Relaxed structures from a DFT study of the 180° domain wall on (11-20) in wurtzite Ga0.875Sc0.125N

They can include metastable forms and reference structures, such as a clean host or a free molecule. Learned potentials proposed many of the starting structures, and made any amorphous part.

The alloy with the wall at one place (105 Ga, 120 N and 15 Sc atoms), relaxed in r2SCAN+rVV10:
240
Lattice="10.3899 0 0.0055 0 11.1527 0.0096 0.0137 2.8082 24.2635" pbc="T T T"
N 8.077 3.077 0.846
Ga 7.465 4.908 0.83
N 8.106 8.506 0.836
N 2.858 8.665 0.832
N 0.16 10.497 0.848
Sc 7.687 10.481 0.835
N 2.838 3.11 0.893
Ga 10.056 3.101 0.878
Ga 4.827 3.17 0.913
N 0.271 4.921 0.87
Ga 2.242 4.925 0.89
N 5.475 4.97 0.864
Ga 4.868 8.636 0.859
Ga 10.067 8.605 0.862
N 5.586 10.381 0.892
Ga 2.202 10.471 0.866
N 2.795 0.296 2.419
Ga 2.212 2.142 2.44
Ga 4.813 5.867 2.438
N 8.115 5.88 2.36
Ga 10.046 5.871 2.436
Ga 2.253 7.73 2.412
N 5.481 7.687 2.429
Ga 7.432 7.689 2.415
Ga 10.039 0.311 2.503
N 0.272 2.149 2.453
Ga 7.46 2.172 2.464
N 5.518 2.252 2.459
N 2.86 5.875 2.456
N 0.305 7.715 2.454
Sc 4.891 11.431 2.486
N 8.087 0.343 2.585
N 2.924 8.711 3.947
N 2.857 3.041 4.047
Ga 2.23 4.892 4.039
N 5.4 4.921 4.015
Ga 4.873 8.628 4.025
N 8.066 8.637 4.028
Ga 10.019 8.651 4.048
Ga 2.239 10.525 4.044
N 8.12 2.995 4.091
Ga 4.818 3.089 4.057
Ga 10.052 3.055 4.082
N 0.254 4.933 4.061
Sc 7.469 4.937 4.072
N 0.281 10.503 4.074
Ga 7.461 10.501 4.13
N 5.521 10.447 4.195
N 5.481 2.147 5.633
N 2.883 5.738 5.644
Ga 4.831 5.798 5.623
N 5.474 7.634 5.583
Sc 2.282 7.719 5.648
N 0.3 2.141 5.679
Ga 2.25 2.141 5.67
Ga 7.448 2.119 5.677
Ga 10.048 5.874 5.696
N 0.211 7.741 5.659
Ga 7.447 7.728 5.651
N 2.879 11.441 5.664
N 8.106 11.439 5.708
Ga 10.05 11.446 5.682
Ga 4.845 11.466 5.696
N 8.117 5.921 5.77
Ga 4.851 3.049 7.241
N 5.528 4.86 7.165
N 2.886 3.05 7.285
N 8.091 3.07 7.273
Ga 10.045 3.069 7.284
N 0.275 4.925 7.284
Ga 2.238 4.9 7.261
Ga 7.467 4.92 7.282
N 2.868 8.729 7.342
Sc 4.937 8.72 7.284
N 8.023 8.692 7.257
Ga 10.005 8.672 7.267
N 0.273 10.523 7.283
Ga 2.234 10.545 7.292
Ga 7.464 10.574 7.308
N 5.529 10.685 7.315
N 2.87 5.918 8.792
Ga 2.247 2.121 8.883
N 0.29 2.156 8.888
N 5.491 2.189 8.867
Ga 7.444 2.164 8.876
Sc 4.942 5.842 8.887
N 8.018 5.858 8.921
Ga 10.001 5.863 8.884
N 0.254 7.722 8.855
Ga 2.224 7.75 8.874
Ga 7.48 7.758 8.887
N 2.888 11.446 8.891
Ga 4.846 11.502 8.911
N 8.095 11.488 8.897
Ga 10.044 11.463 8.885
N 5.55 7.785 8.99
Ga 10.06 8.696 10.45
N 8.135 8.756 10.394
N 2.916 2.964 10.495
Ga 4.852 3.029 10.496
N 8.078 3.054 10.492
Ga 10.025 3.065 10.508
N 0.201 4.922 10.48
Sc 2.267 4.926 10.505
N 2.871 8.665 10.492
Ga 4.833 8.694 10.528
N 0.311 10.532 10.466
Ga 2.256 10.519 10.495
N 5.484 10.521 10.485
Ga 7.439 10.553 10.473
N 5.473 4.868 10.647
Ga 7.438 4.886 10.553
N 5.492 2.052 11.997
N 0.236 7.719 12.03
Ga 10.047 11.461 12.042
N 0.301 2.135 12.088
Ga 2.283 2.078 12.082
Ga 7.456 2.114 12.071
N 8.075 5.784 12.113
Ga 10.049 5.877 12.071
Ga 4.856 5.961 12.137
Ga 2.257 7.742 12.079
Sc 7.547 7.749 12.1
N 5.441 7.778 12.109
N 2.884 11.414 12.094
Ga 4.868 11.426 12.069
N 8.068 11.456 12.076
N 2.863 5.947 12.171
Ga 0.325 8.661 13.741
N 10.105 10.462 13.705
Ga 0.386 3.142 13.775
N 2.415 3.101 13.778
Sc 5.451 3.108 13.76
N 7.554 3.079 13.775
Ga 8.17 4.886 13.82
N 10.166 4.945 13.782
Ga 2.947 4.978 13.846
N 4.916 5.069 13.834
N 2.315 8.678 13.779
Ga 5.547 8.705 13.819
Ga 2.964 10.484 13.808
N 4.948 10.52 13.806
Ga 8.134 10.529 13.809
N 7.507 8.74 13.905
Ga 2.977 7.748 15.347
N 10.079 7.672 15.264
Ga 2.989 2.15 15.399
Ga 8.159 2.203 15.378
N 10.102 2.31 15.38
Ga 0.37 5.868 15.364
N 2.321 5.898 15.423
Ga 5.575 5.919 15.396
N 7.529 5.875 15.387
Ga 8.152 7.722 15.386
N 4.936 7.758 15.387
Ga 5.58 11.442 15.398
Sc 0.334 11.504 15.359
N 2.402 11.467 15.374
N 7.553 11.493 15.398
N 4.923 2.098 15.473
N 2.338 8.732 16.894
Ga 0.37 3.141 17.001
N 2.325 3.08 16.979
Ga 5.576 3.094 16.989
N 7.532 3.11 16.989
Ga 2.975 4.917 16.992
N 4.936 4.936 16.957
Ga 8.169 4.957 16.995
N 10.12 4.983 17.004
Sc 0.274 8.665 16.981
Ga 5.606 8.658 16.98
N 7.597 8.661 17.026
Ga 3.008 10.546 16.981
N 4.977 10.508 17.008
Ga 8.132 10.558 17.029
N 10.06 10.615 17.09
N 4.976 7.674 18.521
Ga 2.969 2.172 18.59
N 4.922 2.179 18.558
Ga 8.174 2.18 18.582
N 10.131 2.2 18.611
N 2.3 5.746 18.604
Ga 0.365 5.822 18.64
Ga 5.583 5.838 18.557
N 7.549 5.872 18.605
Sc 2.909 7.719 18.593
Ga 8.2 7.718 18.647
Ga 0.379 11.504 18.634
N 2.338 11.472 18.588
Ga 5.561 11.506 18.586
N 7.518 11.489 18.62
N 10.173 7.673 18.736
Ga 5.567 3.073 20.145
N 4.909 4.898 20.121
Ga 0.375 3.093 20.218
N 2.321 3.067 20.211
N 7.532 3.098 20.172
Ga 2.966 4.9 20.204
Ga 8.185 4.943 20.208
Sc 5.57 8.724 20.196
N 7.647 8.699 20.222
Ga 2.958 10.595 20.227
Ga 8.2 10.564 20.208
N 10.151 10.566 20.238
N 4.897 10.656 20.185
N 10.138 4.93 20.255
Ga 0.38 8.704 20.277
N 2.338 8.749 20.31
N 4.89 13.286 21.69
Ga 0.399 5.895 21.829
N 2.366 5.894 21.818
Sc 5.536 5.908 21.837
N 7.617 5.923 21.794
Ga 8.229 7.755 21.822
Ga 0.384 11.481 21.838
N 2.323 11.491 21.839
Ga 5.574 11.489 21.799
N 7.537 11.478 21.818
Ga 2.959 13.314 21.802
Ga 8.174 13.335 21.776
N 10.131 13.321 21.826
N 10.174 7.745 21.872
Ga 2.949 7.78 21.888
N 4.872 7.835 21.901
N 7.564 3.178 23.299
Ga 0.356 3.136 23.389
N 2.365 3.112 23.419
Sc 5.474 3.091 23.404
Ga 8.195 4.972 23.371
N 10.187 4.969 23.429
Ga 0.376 8.708 23.428
N 7.537 8.672 23.373
Ga 5.551 8.751 23.43
Ga 2.96 10.529 23.393
Ga 8.174 10.475 23.375
N 10.159 10.522 23.398
N 4.942 10.564 23.392
Ga 2.925 4.972 23.452
N 4.893 5.017 23.532
N 2.346 8.713 23.459

The alloy with the wall at one place (105 Ga, 120 N and 15 Sc atoms), relaxed in r2SCAN+rVV10:
240
Lattice="10.3899 0 -0.0023 0 11.1527 0.0094 -0.0044 2.8077 24.2587" pbc="T T T"
N 2.836 3.093 0.812
Sc 4.94 3.089 0.822
Ga 10.012 3.113 0.835
N 0.227 4.917 0.834
Ga 10.038 8.638 0.801
N 2.922 8.67 0.843
N 0.296 10.424 0.753
Ga 2.271 10.463 0.835
N 7.987 3.044 0.858
Ga 2.222 4.917 0.897
Ga 7.457 4.903 0.89
N 5.488 5.048 0.89
Ga 4.883 8.681 0.87
N 5.452 10.509 0.864
Ga 7.43 10.505 0.902
N 8.059 8.706 0.969
N 0.314 7.658 2.32
N 2.835 0.313 2.417
Sc 10.078 0.32 2.414
Ga 2.238 2.18 2.411
N 0.297 2.285 2.436
Ga 10.029 5.846 2.42
Ga 2.248 7.707 2.372
N 5.463 7.728 2.442
N 8.008 0.295 2.478
N 5.474 2.074 2.532
Ga 7.411 2.128 2.484
N 2.868 5.856 2.472
Ga 4.82 5.895 2.453
N 8.078 5.874 2.458
Ga 7.406 7.719 2.481
Ga 4.808 11.423 2.465
N 2.862 3.055 4.039
Ga 4.819 3.07 4.045
N 8.075 3.089 4.047
N 5.474 4.906 4.001
Ga 7.426 4.93 4.046
Ga 4.817 8.65 4.016
N 2.852 8.693 3.953
Ga 10.03 3.118 4.061
Ga 2.225 4.897 4.057
N 0.266 4.966 4.068
Sc 10.045 8.624 4.052
N 7.971 8.655 4.087
Ga 2.26 10.545 4.056
N 5.424 10.498 4.067
Ga 7.384 10.511 4.072
N 0.325 10.562 4.143
N 5.467 2.161 5.617
Ga 7.423 2.158 5.634
Ga 4.844 5.775 5.613
N 5.415 7.638 5.577
Ga 4.827 11.487 5.641
N 8.07 11.463 5.645
Ga 2.228 2.15 5.657
N 0.274 2.174 5.664
N 2.9 5.713 5.673
Ga 10.003 5.838 5.694
N 8.048 5.856 5.654
Sc 2.294 7.69 5.691
Ga 7.392 7.698 5.66
N 2.871 11.453 5.675
Ga 10.029 11.477 5.69
N 0.229 7.665 5.776
Ga 4.826 3.05 7.211
N 8.079 3.069 7.222
N 5.502 4.869 7.19
Ga 7.438 4.91 7.244
N 5.514 10.662 7.239
N 2.86 3.049 7.282
Ga 10.023 3.072 7.268
N 0.247 4.915 7.293
Ga 2.205 4.887 7.283
Sc 4.909 8.717 7.281
N 8.005 8.677 7.263
Ga 9.99 8.667 7.303
N 0.244 10.531 7.296
Ga 2.208 10.548 7.291
Ga 7.448 10.567 7.259
N 2.843 8.723 7.382
N 5.503 2.12 8.758
Ga 7.436 2.147 8.805
N 8.046 5.889 8.849
N 0.261 2.149 8.88
Ga 2.214 2.149 8.895
N 2.765 5.875 8.882
Sc 4.849 5.88 8.894
Ga 10.01 5.877 8.884
N 0.23 7.734 8.908
Ga 2.181 7.739 8.923
Ga 7.457 7.744 8.901
N 2.869 11.473 8.885
Ga 4.827 11.475 8.853
N 8.075 11.455 8.884
Ga 10.018 11.455 8.902
N 5.535 7.792 8.983
N 8.024 3.142 10.357
Ga 10.034 3.117 10.443
Ga 2.254 10.497 10.444
N 5.442 10.525 10.434
Ga 7.425 10.461 10.43
N 2.798 3.097 10.484
Sc 4.904 3.066 10.477
N 0.206 4.947 10.483
Ga 2.195 4.921 10.47
Ga 7.468 4.973 10.467
N 2.842 8.671 10.486
Ga 4.831 8.716 10.492
N 8.085 8.669 10.456
Ga 10.052 8.702 10.478
N 0.271 10.519 10.466
N 5.499 4.991 10.588
N 7.495 11.345 12.148
N 2.324 11.446 12.146
N 4.917 2.024 12.223
Ga 2.908 2.114 12.174
Sc 8.079 2.134 12.159
N 10.178 2.164 12.155
Ga 0.303 5.915 12.19
N 2.281 5.9 12.163
N 7.556 5.902 12.207
Ga 5.566 5.976 12.23
Ga 2.916 7.711 12.184
Ga 8.135 7.734 12.166
N 10.117 7.745 12.185
N 4.893 7.764 12.184
Ga 5.522 11.385 12.183
Ga 0.345 11.474 12.172
Ga 2.925 4.986 13.736
Ga 5.525 8.678 13.747
N 7.462 8.701 13.681
Ga 2.946 10.526 13.722
Ga 8.143 10.504 13.735
N 10.095 10.515 13.742
Ga 0.372 3.101 13.757
N 2.354 3.113 13.757
Ga 8.162 4.94 13.794
N 10.118 4.946 13.773
N 4.853 5.082 13.77
Ga 0.375 8.674 13.758
N 2.324 8.672 13.764
N 4.892 10.502 13.773
Sc 5.465 3.113 13.851
N 7.524 3.126 13.863
N 2.257 11.512 15.242
Ga 2.961 7.698 15.349
Ga 0.326 11.475 15.329
Ga 2.923 2.164 15.39
Ga 8.149 2.165 15.417
N 10.108 2.176 15.369
N 7.47 5.78 15.402
Ga 0.367 5.877 15.38
N 2.316 5.857 15.365
Ga 5.525 5.884 15.388
N 4.943 7.738 15.362
Sc 8.091 7.738 15.389
N 10.159 7.73 15.351
Ga 5.555 11.417 15.372
N 7.531 11.446 15.361
N 4.866 2.077 15.533
N 2.283 8.532 16.947
N 4.906 10.463 16.916
Ga 0.343 3.104 16.978
N 2.29 3.105 16.978
Ga 5.54 3.111 17.028
N 7.505 3.076 17.024
Ga 2.938 4.946 16.977
N 4.894 4.943 16.965
Ga 8.137 4.922 17.001
N 10.098 4.955 16.979
Ga 0.352 8.626 16.971
Ga 5.537 8.652 16.978
Sc 2.844 10.514 16.95
Ga 8.185 10.547 16.989
N 10.175 10.524 16.969
N 7.493 8.732 17.099
Ga 2.929 7.689 18.549
N 4.872 7.671 18.508
Ga 2.927 2.235 18.611
Ga 8.164 2.185 18.621
N 10.114 2.192 18.588
N 4.867 2.311 18.64
N 2.3 5.843 18.601
Ga 0.346 5.87 18.593
Ga 5.537 5.857 18.56
N 7.502 5.888 18.588
Ga 8.157 7.742 18.628
N 10.109 7.725 18.583
Ga 0.348 11.495 18.605
Sc 5.527 11.51 18.583
N 7.612 11.48 18.577
N 2.304 11.555 18.663
N 2.309 8.721 20.093
Ga 0.352 3.113 20.192
N 2.299 3.107 20.219
N 7.5 3.131 20.199
Ga 5.54 3.154 20.229
Ga 2.947 4.934 20.204
N 4.907 4.994 20.192
Ga 8.141 4.961 20.185
N 10.091 4.956 20.192
Sc 5.526 8.636 20.224
Ga 0.35 8.684 20.166
N 7.614 8.67 20.247
Ga 8.189 10.543 20.176
N 10.141 10.543 20.196
Ga 2.905 10.576 20.219
N 4.84 10.566 20.272
N 7.47 11.548 21.67
Ga 0.331 5.838 21.823
N 2.261 5.762 21.815
Ga 5.567 5.862 21.807
N 7.525 5.866 21.799
Ga 8.208 7.699 21.831
N 10.186 7.729 21.811
Ga 0.35 11.481 21.813
N 2.305 11.482 21.844
Ga 5.532 11.517 21.788
Ga 2.941 13.33 21.812
N 4.888 13.334 21.802
N 10.097 13.328 21.777
Ga 8.144 13.351 21.785
Sc 2.837 7.735 21.858
N 4.9 7.673 21.935
N 4.916 4.87 23.306
Ga 0.343 3.11 23.356
N 2.323 3.096 23.398
Ga 5.525 3.081 23.38
N 7.508 3.079 23.403
Ga 2.94 4.898 23.388
Ga 8.1 4.908 23.392
N 10.075 4.929 23.411
N 7.542 8.56 23.404
Ga 0.307 8.742 23.417
Ga 5.548 8.701 23.419
Sc 7.977 10.548 23.406
N 10.072 10.54 23.35
Ga 2.961 10.557 23.413
N 5.012 10.563 23.407
N 2.288 8.787 23.524

The alloy with the wall at one place (105 Ga, 120 N and 15 Sc atoms), relaxed in r2SCAN+rVV10:
240
Lattice="10.3899 0 0 0 11.1527 0 -0.0096 2.8281 24.2563" pbc="T T T"
N 2.836 3.092 0.81
Sc 4.941 3.088 0.819
Ga 10.013 3.113 0.839
N 0.228 4.918 0.835
Ga 10.038 8.638 0.805
N 2.923 8.669 0.842
N 0.296 10.424 0.755
Ga 2.271 10.462 0.834
N 7.988 3.044 0.86
Ga 2.223 4.916 0.895
Ga 7.458 4.903 0.889
N 5.489 5.047 0.886
Ga 4.885 8.68 0.869
N 5.453 10.507 0.863
Ga 7.431 10.505 0.904
N 8.06 8.706 0.971
N 0.314 7.658 2.323
N 2.835 0.312 2.416
Sc 10.078 0.319 2.418
Ga 2.238 2.179 2.408
N 0.296 2.285 2.439
Ga 10.029 5.846 2.423
Ga 4.821 5.894 2.448
Ga 2.248 7.706 2.371
N 5.463 7.726 2.44
N 8.009 0.294 2.481
N 5.475 2.071 2.525
Ga 7.412 2.127 2.487
N 2.868 5.855 2.469
N 8.078 5.873 2.458
Ga 7.406 7.718 2.482
Ga 4.809 11.42 2.454
N 2.863 3.053 4.035
Ga 4.821 3.066 4.037
N 5.474 4.903 3.992
Ga 7.426 4.929 4.047
Ga 4.817 8.647 4.016
N 2.852 8.692 3.951
N 8.075 3.088 4.054
Ga 10.03 3.118 4.068
Ga 2.225 4.896 4.055
N 0.267 4.966 4.069
Sc 10.044 8.625 4.058
N 7.97 8.654 4.09
Ga 2.26 10.543 4.056
N 5.424 10.494 4.064
Ga 7.384 10.51 4.076
N 0.325 10.563 4.147
Ga 2.223 2.145 5.647
N 5.472 2.151 5.603
Ga 7.427 2.153 5.642
Ga 4.843 5.773 5.602
N 5.415 7.635 5.577
Ga 4.827 11.482 5.637
N 0.269 2.176 5.673
N 2.899 5.714 5.668
Ga 10.004 5.841 5.695
N 8.05 5.854 5.655
Sc 2.291 7.688 5.686
Ga 7.39 7.696 5.661
N 2.869 11.45 5.675
N 8.07 11.458 5.651
Ga 10.026 11.478 5.694
N 0.227 7.668 5.781
Ga 4.821 3.048 7.185
N 8.082 3.068 7.244
N 5.508 4.849 7.16
Ga 7.436 4.903 7.245
N 5.523 10.65 7.232
N 2.867 3.056 7.259
Ga 10.025 3.073 7.293
N 0.255 4.913 7.293
Ga 2.211 4.886 7.285
Sc 4.894 8.716 7.284
N 8.01 8.68 7.266
Ga 9.987 8.671 7.318
N 0.243 10.53 7.301
Ga 2.199 10.544 7.296
Ga 7.45 10.567 7.275
N 2.832 8.723 7.381
N 5.445 2.111 8.724
Ga 2.268 2.129 8.845
Ga 7.413 2.141 8.802
N 8.029 5.877 8.836
Ga 4.839 11.475 8.82
N 0.289 2.157 8.875
N 2.772 5.877 8.861
Sc 4.885 5.881 8.859
Ga 10.04 5.894 8.859
N 0.203 7.735 8.903
Ga 2.199 7.715 8.889
Ga 7.475 7.719 8.868
N 2.858 11.466 8.861
N 8.066 11.479 8.87
Ga 10.046 11.496 8.878
N 5.508 7.779 8.952
Sc 5.398 3.073 10.532
N 7.498 3.144 10.465
Ga 2.934 10.48 10.547
N 4.913 10.507 10.534
Ga 0.385 3.134 10.569
N 2.402 3.108 10.552
Ga 8.11 4.944 10.559
N 10.108 4.944 10.576
Ga 2.904 4.975 10.597
Ga 0.311 8.697 10.601
N 2.291 8.672 10.585
Ga 5.573 8.714 10.613
N 7.559 8.66 10.561
Ga 8.134 10.478 10.561
N 10.112 10.524 10.575
N 4.866 5.017 10.696
Sc 8.159 2.151 12.125
Ga 2.949 7.749 12.147
Ga 8.154 7.738 12.142
Ga 0.381 11.444 12.143
N 2.318 11.428 12.117
Ga 5.531 11.382 12.145
N 7.47 11.363 12.132
N 4.87 2.022 12.203
Ga 2.925 2.12 12.159
N 10.239 2.164 12.155
Ga 0.333 5.895 12.156
N 2.277 5.914 12.16
N 7.513 5.886 12.169
Ga 5.55 5.952 12.202
N 10.1 7.739 12.176
N 4.898 7.781 12.163
N 7.471 8.698 13.682
Ga 2.951 10.53 13.727
Ga 8.137 10.511 13.739
N 10.097 10.52 13.743
Ga 0.389 3.105 13.778
N 2.366 3.117 13.763
Sc 5.467 3.1 13.838
N 7.536 3.107 13.835
Ga 8.156 4.936 13.783
Ga 2.933 4.991 13.752
N 10.12 4.953 13.767
N 4.864 5.08 13.781
Ga 0.374 8.671 13.767
N 2.332 8.67 13.761
Ga 5.528 8.682 13.757
N 4.902 10.513 13.768
N 2.26 11.518 15.238
Ga 2.962 7.702 15.347
Ga 0.327 11.475 15.326
Ga 2.93 2.169 15.39
Ga 8.15 2.166 15.408
N 10.11 2.176 15.377
N 7.475 5.774 15.393
Ga 0.365 5.876 15.376
N 2.315 5.862 15.37
Ga 5.529 5.882 15.39
N 4.946 7.738 15.364
Sc 8.092 7.736 15.388
N 10.16 7.73 15.356
Ga 5.556 11.418 15.37
N 7.532 11.448 15.362
N 4.874 2.081 15.53
N 2.286 8.535 16.948
Sc 2.844 10.517 16.949
N 4.907 10.465 16.916
Ga 0.346 3.105 16.982
N 2.293 3.107 16.98
Ga 5.543 3.114 17.026
N 7.508 3.076 17.018
Ga 2.94 4.948 16.98
N 4.896 4.945 16.969
Ga 8.141 4.922 16.997
N 10.101 4.956 16.981
Ga 0.354 8.628 16.974
Ga 5.538 8.654 16.979
Ga 8.188 10.547 16.989
N 10.178 10.526 16.971
N 7.494 8.732 17.098
Ga 2.931 7.691 18.549
N 4.874 7.673 18.509
Ga 2.93 2.236 18.612
Ga 8.166 2.186 18.617
N 10.115 2.193 18.591
N 4.87 2.312 18.638
N 2.302 5.845 18.602
Ga 0.348 5.871 18.593
Ga 5.539 5.859 18.561
N 7.505 5.889 18.585
Ga 8.159 7.742 18.627
N 10.111 7.726 18.586
Ga 0.35 11.496 18.605
Sc 5.529 11.511 18.582
N 7.614 11.481 18.575
N 2.306 11.557 18.663
N 2.311 8.722 20.093
Ga 0.354 3.114 20.192
N 2.3 3.108 20.219
N 7.502 3.131 20.196
Ga 5.542 3.155 20.228
Ga 2.948 4.934 20.204
N 4.909 4.995 20.192
Ga 8.143 4.962 20.183
N 10.093 4.957 20.194
Sc 5.528 8.638 20.225
Ga 0.351 8.684 20.166
N 7.615 8.671 20.246
Ga 8.191 10.543 20.175
N 10.142 10.544 20.199
Ga 2.907 10.576 20.219
N 4.841 10.567 20.271
N 7.472 11.549 21.669
Ga 0.332 5.839 21.823
N 2.261 5.762 21.816
Ga 5.569 5.862 21.807
N 7.527 5.866 21.798
Ga 8.209 7.699 21.831
N 10.188 7.729 21.814
Ga 0.351 11.482 21.813
N 2.306 11.483 21.843
Ga 5.534 11.518 21.787
Ga 2.943 13.33 21.812
N 4.889 13.334 21.801
N 10.099 13.329 21.78
Ga 8.145 13.352 21.784
Sc 2.838 7.736 21.858
N 4.901 7.673 21.933
N 4.917 4.869 23.304
Ga 0.343 3.11 23.357
N 2.324 3.095 23.398
Ga 5.527 3.081 23.379
N 7.509 3.079 23.403
Ga 2.941 4.897 23.387
Ga 8.101 4.908 23.393
N 10.076 4.929 23.414
N 7.544 8.561 23.404
Ga 0.307 8.743 23.417
Ga 5.55 8.701 23.417
Sc 7.977 10.549 23.406
N 10.073 10.54 23.353
Ga 2.962 10.557 23.412
N 5.013 10.563 23.405
N 2.288 8.787 23.523

The alloy with the wall at one place (105 Ga, 120 N and 15 Sc atoms), relaxed in r2SCAN+rVV10:
240
Lattice="10.3899 0 0 0 11.1527 0 -0.0096 2.8281 24.2563" pbc="T T T"
N 2.843 3.093 0.816
Sc 4.947 3.088 0.827
Ga 10.018 3.113 0.842
N 0.234 4.917 0.839
Ga 10.044 8.638 0.809
N 2.928 8.67 0.846
N 0.302 10.424 0.759
Ga 2.277 10.463 0.839
N 7.992 3.044 0.863
Ga 2.228 4.917 0.9
Ga 7.463 4.904 0.894
N 5.493 5.047 0.893
Ga 4.89 8.681 0.873
N 5.457 10.509 0.87
Ga 7.436 10.506 0.907
N 8.065 8.707 0.973
N 0.321 7.658 2.325
N 2.842 0.313 2.421
Sc 10.084 0.32 2.421
Ga 2.245 2.18 2.414
N 0.304 2.285 2.44
Ga 10.035 5.846 2.427
Ga 2.255 7.707 2.375
N 5.469 7.728 2.445
N 8.015 0.295 2.483
N 5.481 2.074 2.538
Ga 7.418 2.128 2.489
N 2.874 5.856 2.475
Ga 4.827 5.895 2.456
N 8.084 5.874 2.461
Ga 7.412 7.719 2.484
Ga 4.815 11.423 2.461
N 2.87 3.055 4.042
N 5.481 4.906 4.004
Ga 7.433 4.93 4.05
N 2.86 8.694 3.956
Ga 4.824 8.65 4.02
Ga 4.827 3.07 4.052
N 8.082 3.089 4.052
Ga 10.037 3.118 4.067
Ga 2.232 4.897 4.06
N 0.273 4.965 4.072
Sc 10.053 8.624 4.059
N 7.978 8.655 4.091
Ga 2.268 10.545 4.06
N 5.432 10.499 4.074
Ga 7.391 10.511 4.077
N 0.333 10.561 4.148
N 5.475 2.162 5.626
Ga 7.431 2.157 5.639
Ga 4.852 5.776 5.615
N 5.423 7.639 5.58
Ga 4.835 11.489 5.648
N 8.079 11.462 5.649
N 0.282 2.173 5.667
Ga 2.237 2.151 5.659
N 2.907 5.714 5.674
Ga 10.011 5.837 5.7
N 8.056 5.855 5.656
Sc 2.302 7.69 5.694
Ga 7.4 7.697 5.662
N 2.879 11.454 5.678
Ga 10.037 11.477 5.697
N 0.238 7.664 5.781
Ga 4.839 3.051 7.223
N 8.085 3.067 7.227
N 5.512 4.869 7.188
Ga 7.45 4.909 7.249
N 5.525 10.669 7.25
N 2.873 3.051 7.282
Ga 10.028 3.068 7.275
N 0.255 4.912 7.298
Ga 2.216 4.89 7.289
Sc 4.916 8.722 7.284
N 8.013 8.68 7.264
Ga 10 8.665 7.312
N 0.254 10.528 7.3
Ga 2.219 10.551 7.297
Ga 7.459 10.572 7.266
N 2.85 8.725 7.384
N 5.507 2.142 8.791
Ga 7.448 2.156 8.82
N 0.27 2.143 8.878
Ga 2.221 2.148 8.883
N 2.781 5.874 8.882
Sc 4.871 5.869 8.892
N 8.046 5.885 8.853
Ga 10.016 5.878 8.883
N 0.232 7.738 8.917
Ga 2.191 7.742 8.917
Ga 7.463 7.743 8.891
Ga 10.028 11.448 8.903
N 2.881 11.47 8.89
Ga 4.846 11.479 8.862
N 8.079 11.451 8.892
N 5.534 7.791 8.98
N 8.092 3.163 10.35
N 2.763 3.095 10.504
Sc 4.858 3.055 10.524
Ga 10.036 3.114 10.451
N 0.238 4.962 10.506
Ga 2.181 4.954 10.5
Ga 7.464 4.984 10.503
N 2.868 8.67 10.507
Ga 4.82 8.695 10.52
N 8.084 8.651 10.479
Ga 10.024 8.667 10.523
N 0.304 10.504 10.484
Ga 2.25 10.517 10.476
N 5.469 10.522 10.466
Ga 7.424 10.48 10.47
N 5.533 4.983 10.618
Ga 7.422 7.725 12.045
N 8.114 11.309 12.042
N 2.859 11.469 12.044
N 5.56 2.032 12.118
N 0.159 2.148 12.101
Ga 2.19 2.121 12.07
Sc 7.659 2.124 12.09
N 2.836 5.897 12.058
N 8.068 5.904 12.107
Ga 10.042 5.919 12.093
Ga 4.829 5.968 12.106
N 0.269 7.737 12.097
Ga 2.248 7.721 12.072
N 5.439 7.769 12.085
Ga 4.868 11.435 12.063
Ga 10.074 11.41 12.069
N 7.478 8.71 13.711
Ga 2.918 10.513 13.749
Ga 0.323 3.121 13.816
N 2.339 3.103 13.767
Sc 5.459 3.107 13.849
Ga 8.134 4.927 13.826
N 10.125 4.948 13.8
Ga 2.899 4.953 13.773
N 4.863 5.061 13.797
Ga 0.365 8.685 13.809
N 2.349 8.673 13.78
Ga 5.507 8.709 13.779
N 4.897 10.519 13.778
Ga 8.138 10.48 13.777
N 10.122 10.497 13.799
N 7.544 3.124 13.885
N 2.256 11.519 15.243
Ga 2.968 7.697 15.344
Ga 0.333 11.478 15.341
Ga 2.925 2.164 15.384
Ga 8.143 2.164 15.43
N 10.097 2.168 15.397
N 7.465 5.785 15.412
Ga 0.368 5.876 15.383
N 2.311 5.861 15.369
Ga 5.527 5.886 15.38
N 4.94 7.737 15.363
Sc 8.096 7.736 15.388
N 10.16 7.721 15.368
Ga 5.557 11.421 15.364
N 7.528 11.451 15.367
N 4.865 2.074 15.533
N 2.287 8.532 16.947
N 4.909 10.463 16.916
Ga 0.345 3.106 16.994
N 2.292 3.104 16.979
Ga 5.538 3.114 17.029
N 7.502 3.078 17.036
Ga 2.941 4.946 16.982
N 4.895 4.947 16.966
Ga 8.138 4.921 17.009
N 10.098 4.954 16.989
Ga 0.356 8.628 16.983
Ga 5.541 8.653 16.981
Sc 2.849 10.514 16.953
Ga 8.188 10.546 16.996
N 10.178 10.524 16.983
N 7.496 8.732 17.102
N 4.875 7.672 18.509
Ga 2.93 2.235 18.614
Ga 8.165 2.185 18.629
N 10.115 2.191 18.6
N 4.868 2.312 18.642
N 2.302 5.844 18.604
Ga 0.348 5.87 18.599
Ga 5.539 5.858 18.562
N 7.504 5.89 18.593
Ga 2.932 7.69 18.55
Ga 8.159 7.742 18.631
N 10.112 7.724 18.592
Ga 0.351 11.494 18.613
Sc 5.528 11.511 18.582
N 7.614 11.481 18.582
N 2.308 11.555 18.666
N 2.313 8.721 20.096
Ga 0.355 3.114 20.2
N 2.302 3.107 20.222
N 7.502 3.132 20.206
Ga 5.543 3.155 20.232
Ga 2.95 4.934 20.207
N 4.91 4.995 20.195
Ga 8.144 4.962 20.19
N 10.094 4.957 20.2
Sc 5.53 8.637 20.227
Ga 0.353 8.684 20.172
Ga 8.192 10.543 20.181
N 10.144 10.543 20.206
Ga 2.91 10.576 20.223
N 7.617 8.671 20.251
N 4.844 10.567 20.274
N 7.474 11.549 21.675
Ga 0.335 5.839 21.828
N 2.265 5.762 21.82
Ga 5.571 5.862 21.811
N 7.529 5.867 21.803
Ga 8.211 7.699 21.835
N 10.19 7.729 21.819
Ga 0.355 11.482 21.819
N 2.309 11.482 21.848
Ga 5.537 11.517 21.791
Ga 2.945 13.331 21.816
N 4.892 13.334 21.806
N 10.101 13.328 21.787
Ga 8.147 13.351 21.791
Sc 2.841 7.736 21.861
N 4.904 7.674 21.938
N 4.922 4.87 23.31
Ga 0.347 3.11 23.362
N 2.328 3.097 23.402
Ga 5.53 3.081 23.384
N 7.512 3.08 23.409
Ga 2.945 4.899 23.392
Ga 8.105 4.909 23.397
N 10.079 4.929 23.418
N 7.547 8.561 23.408
Ga 0.312 8.742 23.422
Ga 5.553 8.701 23.422
Sc 7.981 10.549 23.411
N 10.077 10.54 23.358
Ga 2.966 10.558 23.417
N 5.017 10.563 23.41
N 2.293 8.788 23.527
